Relaxed structures: Pn-3m SiC2N4(111) on Fm-3m Rb2Se(111)

1 cell of SiC2N4(111) on 3 of Rb2Se(111), with [1-10] along [1-21]; the film is strained by +4.2% and +4.2% in the plane and −6.1% along its normal. The learned potential PET-MAD placed the film on the substrate, for up to three pairs of terminations. DFT then relaxed up to 6 Å on each side of the interface, with the rest of the substrate held and the rest of the film rigid, and the same atoms of each slab alone.

The interface (20 C, 40 N, 24 Rb, 12 Se and 10 Si atoms), relaxed in r2SCAN+rVV10:
106
Lattice="0 9.789 0 -8.4775 -4.8945 0 0 0 48" pbc="T T F"
Rb -2.828 -1.625 7.176
Rb -5.654 3.27 7.176
Rb -0.003 3.27 7.176
Se -5.654 0.01 8.348
Se -0.003 0.01 8.348
Se -2.828 4.905 8.348
Rb -5.651 -3.257 9.554
Rb -2.825 1.638 9.554
Rb 0.001 6.532 9.554
Rb -5.652 0 11.85
Rb 0 0 11.85
Rb -2.826 4.894 11.85
Se -5.652 -3.263 13.004
Se -2.826 1.631 13.004
Se 0 6.526 13.004
Rb -2.826 -1.631 14.157
Rb -5.652 3.263 14.157
Rb 0 3.263 14.157
Rb -5.652 -3.263 16.465
Rb -2.826 1.631 16.465
Rb 0 6.526 16.465
Se -2.826 -1.631 17.618
Se -5.652 3.263 17.618
Se 0 3.263 17.618
Rb -5.652 0 18.772
Rb 0 0 18.772
Rb -2.826 4.894 18.772
Rb -0.142 3.128 21.139
Rb -5.556 3.263 21.05
Rb -2.885 -1.363 21.603
Se -8.288 4.888 22.114
Se -2.811 4.886 22.056
Se -5.937 0.199 22.722
Rb -0.505 6.863 23.532
Rb -5.511 6.145 23.603
N -3.097 7.528 24.718
Si -5.729 0.517 24.898
Rb -2.357 3.416 24.919
N -1.689 0.466 25.325
N -7.844 -2.835 25.431
C -2.901 0.466 25.397
N -4.104 0.615 25.453
N -6.467 1.998 25.454
C -7.204 -1.807 25.592
C -7.023 3.066 25.592
C -3.155 6.716 25.58
N -6.575 -0.778 25.706
N -7.598 4.131 25.698
Si -0.114 0.598 25.963
N -3.257 5.747 26.404
N -0.343 0.823 27.607
Si -3.189 5.774 28.087
N -4.033 4.377 28.631
N -1.548 5.69 28.624
N -3.917 7.202 28.702
C -4.59 -1.587 28.822
C -0.345 0.855 28.808
C -4.587 3.313 28.807
C -0.349 5.771 28.798
N -5.295 -0.611 29.016
N -7.637 0.995 29.015
N -5.07 2.216 29.023
Si -6.003 0.865 29.524
N -0.352 0.873 30.014
N -6.002 0.86 31.208
Si -0.351 0.862 31.697
N -1.276 -0.491 32.193
N -1.058 2.338 32.204
N -7.194 5.631 32.194
C -5.997 0.855 32.408
C -1.764 3.307 32.422
C -6.001 5.771 32.399
C -1.761 8.208 32.407
N -2.469 4.284 32.617
N -4.811 5.889 32.616
N -2.244 7.111 32.623
Si -3.177 5.76 33.125
N -6.003 0.873 33.615
N -3.176 5.754 34.809
Si -6.003 0.862 35.298
N -6.928 -0.491 35.794
N -4.369 0.737 35.794
N -6.709 2.338 35.805
C -7.413 -1.581 36.008
C -3.175 0.877 35.999
C -7.416 3.307 36.023
C -3.171 5.75 36.009
N -1.976 0.972 36.121
N -7.927 -2.665 36.155
N -8.089 4.302 36.162
Si -0.356 0.869 36.747
N -3.157 5.738 37.212
N -0.4 0.862 38.377
Si -3.161 5.77 38.852
Si -5.987 0.884 39.25
C -4.619 -1.608 39.352
N -5.308 -0.591 39.373
N -7.601 1.044 39.394
N -5.041 2.203 39.389
C -4.517 3.313 39.376
N -3.966 4.368 39.43
N -1.536 5.793 39.41
C -0.348 5.844 39.368
N -3.979 7.179 39.395
C -0.362 0.89 39.63
N -0.337 0.907 40.817

The strained slab of Pn-3m SiC2N4(111) alone (20 C, 40 N and 10 Si atoms), relaxed in r2SCAN+rVV10:
70
Lattice="0 9.789 0 -8.4775 -4.8945 0 0 0 28.8" pbc="T T F"
N -4.188 -1.857 6.592
N -8.094 4.425 6.699
N -8.057 -2.568 6.756
C -7.475 -1.525 6.816
N -6.948 -0.425 6.839
N -2.034 0.944 6.758
C -3.227 0.971 6.817
N -4.439 1.129 6.841
N -6.911 2.324 6.792
C -7.506 3.386 6.771
Si -6.051 0.931 6.884
C -3.757 6.986 7.157
Si -0.409 0.925 7.29
N -3.288 5.947 7.752
N -0.381 0.892 8.937
Si -3.231 5.841 9.403
N -4.069 4.427 9.982
N -1.588 5.728 9.98
C -0.388 0.909 10.142
C -4.63 3.367 10.141
C -0.392 5.825 10.132
N -3.967 7.247 10.116
C -4.633 -1.534 10.156
N -7.68 1.049 10.35
N -5.337 -0.557 10.35
N -5.113 2.27 10.357
Si -6.046 0.919 10.859
N -0.394 0.927 11.348
N -6.045 0.914 12.542
Si -0.394 0.916 13.031
N -7.237 -4.104 13.528
N -1.319 -0.437 13.527
N -1.101 2.392 13.539
C -6.04 0.909 13.743
C -6.044 5.825 13.733
C -1.804 8.262 13.742
C -1.807 3.361 13.756
N -2.511 4.338 13.951
N -4.854 5.943 13.95
N -2.287 7.165 13.957
Si -3.22 5.814 14.459
N -6.046 0.927 14.949
N -3.219 5.808 16.143
Si -6.046 0.916 16.632
N -6.971 -0.437 17.128
N -4.411 0.791 17.129
N -6.752 2.392 17.139
C -7.456 -1.527 17.342
C -3.218 0.931 17.334
C -3.214 5.803 17.343
C -7.459 3.361 17.357
N -7.97 -2.611 17.49
N -2.019 1.026 17.456
N -8.131 4.356 17.496
Si -0.399 0.923 18.082
N -3.199 5.792 18.547
N -0.442 0.916 19.712
Si -3.204 5.824 20.186
Si -6.029 0.938 20.584
C -4.662 -1.554 20.686
N -5.351 -0.537 20.708
N -7.644 1.098 20.729
N -5.084 2.257 20.723
C -4.56 3.367 20.71
N -1.579 5.847 20.744
C -0.391 5.898 20.703
N -4.022 7.233 20.729
N -4.009 4.422 20.764
C -0.405 0.944 20.964
N -0.38 0.961 22.151
